Relaxed structures from a DFT study of Al on Si's site at the stacking fault (4,1) on (0001) in SiC (P63mc); 4H polytype

They can include metastable forms, forms that only their symmetry keeps from distorting, and reference structures, such as a clean host or a free molecule. Many lattices were held, and may come from another functional. Learned potentials proposed many of the starting structures, and made any amorphous part.

A periodic cell with the fault and a point defect at one site (1 Al, 108 C and 107 Si atoms, charge -1), relaxed in r2SCAN:
216
Lattice="9.2277 -5.3276 0 0 10.6552 0 0 0 22.6585" pbc="T T T"
Si 4.615 -2.665 0.007
Si 7.689 -2.666 0.007
Si 0.002 0 0.004
Si 3.076 -0.012 0.015
Si 6.151 0 0.004
Si 1.528 2.669 0.015
Si 4.625 2.669 0.015
Si 7.691 2.662 0.007
Si 0.001 5.328 0.007
Si 3.076 5.325 0.004
Si 6.151 5.328 0.007
Si 1.537 7.991 0.007
C 7.675 -2.662 1.897
C 3.076 -0.087 1.865
C 0.004 0.001 1.895
C 6.149 0.001 1.895
C 9.219 0.012 1.897
C 1.464 2.707 1.865
C 4.69 2.707 1.865
C 7.706 2.665 1.897
C 3.076 5.323 1.894
C 6.162 5.34 1.897
C 1.533 7.977 1.898
C 4.621 7.977 1.898
Si 6.153 -3.552 2.519
Si 1.551 -0.894 2.509
Si 4.602 -0.894 2.509
Si 7.686 -0.886 2.515
Si 0.002 1.789 2.509
Al 3.077 1.776 2.511
Si 6.152 1.789 2.509
Si 1.527 4.432 2.509
Si 4.626 4.432 2.509
Si 7.695 4.442 2.515
Si 0.001 7.103 2.519
Si 3.077 7.097 2.515
C 6.153 -3.552 4.41
C 1.539 -0.887 4.407
C 4.614 -0.888 4.407
C 7.69 -0.888 4.407
C 0.001 1.776 4.407
C 6.152 1.776 4.407
C 1.539 4.439 4.407
C 4.614 4.439 4.407
C 7.691 4.44 4.407
C 0.001 7.104 4.41
C 3.077 7.103 4.407
C 3.077 1.776 4.493
Si 7.694 -4.438 5.032
Si 3.076 -1.773 5.032
Si 6.149 -1.774 5.032
Si 1.55 0.894 5.042
Si 4.604 0.894 5.042
Si 7.688 0.889 5.032
Si 3.077 3.54 5.042
Si 0.003 3.55 5.032
Si 6.15 3.55 5.032
Si 1.539 6.212 5.032
Si 4.615 6.212 5.032
Si 0.004 8.881 5.032
C 7.69 -4.44 6.932
C 3.076 -1.775 6.933
C 6.153 -1.776 6.932
C 1.53 0.883 6.945
C 4.623 0.883 6.945
C 7.692 0.888 6.932
C 0.002 3.552 6.933
C 3.077 3.562 6.945
C 6.152 3.552 6.933
C 1.538 6.217 6.932
C 4.615 6.217 6.932
C 0 8.879 6.932
Si 3.077 1.776 7.547
Si 6.153 -3.552 7.55
Si 1.537 -0.887 7.555
Si 4.616 -0.888 7.555
Si 7.691 -0.888 7.55
Si 0 1.774 7.555
Si 6.153 1.774 7.555
Si 1.54 4.442 7.555
Si 4.613 4.442 7.555
Si 7.69 4.439 7.55
Si 0.001 7.104 7.55
Si 3.077 7.105 7.55
C 6.153 -3.551 9.444
C 9.227 -3.55 9.447
C 4.615 -0.89 9.447
C 7.69 -0.887 9.444
C 3.077 1.776 9.444
C 6.154 1.777 9.447
C 1.537 4.441 9.447
C 4.616 4.441 9.447
C 7.691 4.44 9.444
C 0.001 7.104 9.444
C 3.077 7.103 9.444
C 1.539 9.765 9.447
Si 4.614 -2.664 10.068
Si 7.69 -2.663 10.068
Si 0.001 0 10.068
Si 3.077 0 10.067
Si 6.152 0 10.068
Si 1.539 2.664 10.067
Si 4.614 2.664 10.067
Si 7.691 2.665 10.068
Si 0 5.328 10.068
Si 3.077 5.328 10.068
Si 6.153 5.328 10.068
Si 1.539 7.991 10.068
C 4.614 -2.665 11.959
C 7.69 -2.663 11.959
C 0 0 11.959
C 3.076 0 11.958
C 6.152 0 11.959
C 1.538 2.664 11.958
C 4.614 2.664 11.958
C 7.691 2.664 11.959
C 0 5.328 11.959
C 3.076 5.328 11.959
C 6.153 5.328 11.959
C 1.538 7.991 11.959
Si 7.69 -4.439 12.583
Si 3.076 -1.776 12.583
Si 6.152 -1.776 12.583
Si 1.539 0.888 12.583
Si 4.614 0.888 12.583
Si 7.69 0.888 12.583
Si 0 3.552 12.583
Si 3.076 3.552 12.583
Si 6.152 3.552 12.583
Si 1.538 6.215 12.583
Si 4.615 6.215 12.583
Si 0.001 8.879 12.583
C 7.69 -4.44 14.471
C 3.076 -1.776 14.471
C 6.151 -1.776 14.471
C 1.538 0.888 14.471
C 4.614 0.887 14.471
C 7.689 0.888 14.471
C 0 3.551 14.471
C 3.076 3.551 14.471
C 6.152 3.551 14.471
C 1.538 6.215 14.471
C 4.614 6.215 14.471
C 0 8.879 14.471
Si 6.152 -3.552 15.103
Si 1.538 -0.888 15.104
Si 4.614 -0.888 15.103
Si 7.689 -0.888 15.103
Si 0 1.776 15.103
Si 3.076 1.775 15.103
Si 6.151 1.775 15.104
Si 1.538 4.439 15.103
Si 4.614 4.439 15.103
Si 7.69 4.439 15.102
Si 0 7.103 15.103
Si 3.076 7.103 15.103
C 6.152 -3.553 16.992
C 1.538 -0.888 16.994
C 4.614 -0.888 16.993
C 7.69 -0.889 16.992
C 0 1.775 16.993
C 3.076 1.775 16.993
C 6.151 1.775 16.994
C 1.538 4.439 16.993
C 4.613 4.439 16.993
C 7.689 4.439 16.992
C 0 7.103 16.992
C 3.076 7.103 16.992
Si 3.076 -1.777 17.627
Si 6.152 -1.777 17.626
Si 1.538 0.888 17.629
Si 4.613 0.887 17.629
Si 7.69 0.887 17.626
Si 0 3.551 17.627
Si 3.076 3.55 17.629
Si 6.152 3.551 17.627
Si 1.538 6.216 17.626
Si 4.614 6.215 17.626
Si 7.689 6.214 17.626
Si -0.001 8.879 17.626
C 3.076 -1.776 19.515
C 6.153 -1.777 19.513
C 1.539 0.887 19.517
C 4.613 0.887 19.517
C 7.691 0.886 19.513
C 0 3.55 19.515
C 3.076 3.55 19.517
C 6.151 3.551 19.515
C 9.226 3.55 19.514
C 1.538 6.216 19.513
C 4.613 6.216 19.513
C 7.689 6.214 19.513
Si 9.227 -3.554 20.146
Si 4.615 -0.889 20.146
Si 7.691 -0.889 20.146
Si 6.153 1.774 20.146
Si 1.538 4.44 20.146
Si 4.613 4.441 20.146
Si 7.689 4.438 20.147
Si 0 7.102 20.145
Si 3.076 7.104 20.147
Si 6.152 7.102 20.145
Si 1.536 9.766 20.146
Si 3.076 1.775 20.158
C 6.152 -3.552 22.026
C 9.224 -3.555 22.021
C 4.618 -0.891 22.021
C 7.691 -0.889 22.028
C 3.077 1.775 22.038
C 6.157 1.773 22.021
C 1.538 4.444 22.021
C 4.615 4.444 22.021
C 7.689 4.439 22.028
C 0 7.103 22.026
C 3.076 7.104 22.028
C 1.534 9.764 22.021

A periodic cell with the fault and a point defect at one site (1 Al, 108 C and 107 Si atoms, charge -1), relaxed in r2SCAN:
216
Lattice="9.2277 -5.3276 0 0 10.6552 0 0 0 22.6585" pbc="T T T"
Al 0 0 0.004
Si 6.152 -0.001 -0.002
C 4.614 -2.665 1.895
C 7.692 -2.664 1.894
C 3.075 -0.003 1.894
C 6.152 -0.001 1.896
C 1.536 2.664 1.895
C 4.613 2.663 1.895
C 7.688 2.665 1.894
C 0 5.328 1.895
C 3.076 5.327 1.896
C 6.152 5.325 1.894
C 1.539 7.993 1.894
C 0 -0.001 1.984
Si 6.155 -3.554 2.509
Si 1.527 -0.882 2.524
Si 4.611 -0.888 2.513
Si 7.691 -0.892 2.513
Si 0 1.762 2.524
Si 3.072 1.773 2.509
Si 6.153 1.777 2.513
Si 1.537 4.436 2.513
Si 4.616 4.44 2.513
Si 7.701 4.445 2.524
Si 0 7.107 2.509
Si 3.074 7.105 2.513
C 6.153 -3.553 4.406
C 1.547 -0.894 4.422
C 4.615 -0.89 4.407
C 7.69 -0.887 4.407
C 0 1.785 4.422
C 3.075 1.775 4.406
C 6.151 1.775 4.407
C 1.538 4.441 4.407
C 4.613 4.438 4.407
C 7.681 4.434 4.422
C 0 7.104 4.405
C 3.077 7.103 4.407
Si 7.691 -4.441 5.036
Si 3.078 -1.778 5.039
Si 6.153 -1.777 5.032
Si 1.537 0.886 5.036
Si 4.613 0.886 5.032
Si 7.69 0.888 5.032
Si 6.15 3.55 5.039
Si 0 3.554 5.039
Si 3.075 3.551 5.032
Si 1.538 6.216 5.032
Si 4.615 6.214 5.032
Si 0 8.88 5.036
C 7.69 -4.44 6.935
C 3.079 -1.778 6.936
C 6.153 -1.776 6.931
C 1.539 0.888 6.934
C 4.614 0.887 6.931
C 7.69 0.888 6.931
C 6.149 3.549 6.936
C 0 3.555 6.936
C 3.076 3.551 6.931
C 1.539 6.216 6.931
C 4.615 6.214 6.931
C 0 8.878 6.934
Si 6.153 -3.552 7.553
Si 1.539 -0.889 7.553
Si 4.615 -0.889 7.553
Si 7.69 -0.887 7.553
Si 0 1.776 7.553
Si 3.076 1.775 7.553
Si 6.151 1.775 7.553
Si 1.539 4.44 7.553
Si 4.613 4.439 7.553
Si 7.689 4.439 7.553
Si 0 7.103 7.552
Si 3.077 7.102 7.553
C 6.152 -3.551 9.443
C 1.539 -0.888 9.443
C 4.615 -0.888 9.444
C 7.69 -0.888 9.443
C 0.001 1.776 9.443
C 3.077 1.776 9.443
C 6.152 1.775 9.443
C 1.539 4.44 9.443
C 4.614 4.44 9.443
C 7.69 4.439 9.443
C 0.001 7.103 9.443
C 3.077 7.103 9.443
Si 4.614 -2.664 10.068
Si 7.69 -2.664 10.068
Si 0 0 10.068
Si 3.076 0 10.068
Si 6.152 0 10.069
Si 1.539 2.664 10.068
Si 4.615 2.664 10.069
Si 7.69 2.663 10.068
Si 0.001 5.327 10.068
Si 3.077 5.328 10.069
Si 6.152 5.328 10.068
Si 1.538 7.991 10.068
C 4.614 -2.663 11.956
C 7.69 -2.664 11.956
C 0 0 11.956
C 3.076 0 11.956
C 6.152 0 11.957
C 1.539 2.664 11.956
C 4.614 2.664 11.956
C 7.69 2.664 11.956
C 0 5.328 11.956
C 3.077 5.328 11.957
C 6.153 5.328 11.956
C 1.538 7.992 11.957
Si 7.69 -4.439 12.584
Si 3.076 -1.775 12.584
Si 6.152 -1.776 12.584
Si 1.538 0.888 12.584
Si 4.614 0.888 12.583
Si 7.69 0.888 12.583
Si 0 3.552 12.583
Si 3.076 3.552 12.583
Si 6.152 3.552 12.584
Si 1.538 6.216 12.583
Si 4.615 6.216 12.583
Si 0 8.88 12.584
C 7.69 -4.44 14.469
C 3.076 -1.776 14.469
C 6.152 -1.776 14.468
C 1.537 0.888 14.469
C 4.613 0.888 14.468
C 7.69 0.889 14.468
C 0 3.552 14.468
C 3.075 3.552 14.468
C 6.152 3.552 14.469
C 1.537 6.216 14.468
C 4.614 6.216 14.468
C 0 8.88 14.469
Si 6.152 -3.552 15.104
Si 1.538 -0.888 15.105
Si 4.614 -0.888 15.102
Si 7.689 -0.887 15.102
Si 0 1.776 15.105
Si 3.075 1.776 15.104
Si 6.151 1.776 15.102
Si 1.538 4.44 15.102
Si 4.613 4.44 15.102
Si 7.69 4.44 15.105
Si 0 7.104 15.104
Si 3.076 7.103 15.102
C 6.152 -3.552 16.992
C 1.538 -0.888 16.992
C 4.615 -0.888 16.989
C 7.688 -0.886 16.989
C 0 1.777 16.992
C 3.075 1.775 16.992
C 6.15 1.774 16.989
C 1.538 4.441 16.989
C 4.611 4.44 16.989
C 7.688 4.439 16.992
C -0.001 7.104 16.991
C 3.076 7.102 16.988
Si 7.69 -4.44 17.633
Si 3.079 -1.778 17.624
Si 6.153 -1.776 17.627
Si 1.537 0.887 17.633
Si 4.613 0.887 17.627
Si 7.689 0.889 17.627
Si 6.148 3.55 17.624
Si -0.001 3.556 17.624
Si 3.074 3.552 17.627
Si 1.538 6.217 17.627
Si 4.614 6.214 17.627
Si 0 8.88 17.632
C 7.691 -4.441 19.517
C 3.084 -1.781 19.502
C 6.154 -1.777 19.515
C 1.536 0.887 19.517
C 4.611 0.885 19.515
C 7.688 0.891 19.515
C 6.143 3.546 19.502
C -0.001 3.561 19.502
C 3.072 3.551 19.514
C 1.538 6.218 19.514
C 4.615 6.212 19.515
C -0.001 8.881 19.517
Si 4.615 -0.892 20.145
Si 7.691 -0.885 20.145
Si 3.07 1.773 20.147
Si 6.147 1.776 20.145
Si 1.535 4.443 20.145
Si 4.611 4.435 20.145
Si -0.001 7.109 20.147
Si 3.079 7.103 20.145
Si 6.156 7.1 20.147
Si 1.548 -0.895 20.156
Si -0.001 1.787 20.156
Si 7.679 4.433 20.155
C 6.155 -3.555 22.03
C 1.608 -0.929 22.001
C 4.628 -0.892 22.03
C 7.685 -0.874 22.029
C 3.072 1.773 22.03
C 6.141 1.764 22.029
C 0 1.857 22.001
C 4.599 4.435 22.029
C 7.619 4.399 22.001
C 1.542 4.453 22.029
C 0 7.108 22.03
C 3.086 7.092 22.029
Si 7.703 -2.658 22.649
Si 3.074 -0.016 22.649
Si 1.524 2.67 22.649
Si 7.676 2.672 22.649
Si 6.152 5.312 22.649
Si 1.551 8 22.649
Si 4.619 -2.668 22.655
Si 4.608 2.66 22.655
Si 0 5.334 22.655
Si 3.076 5.327 22.656
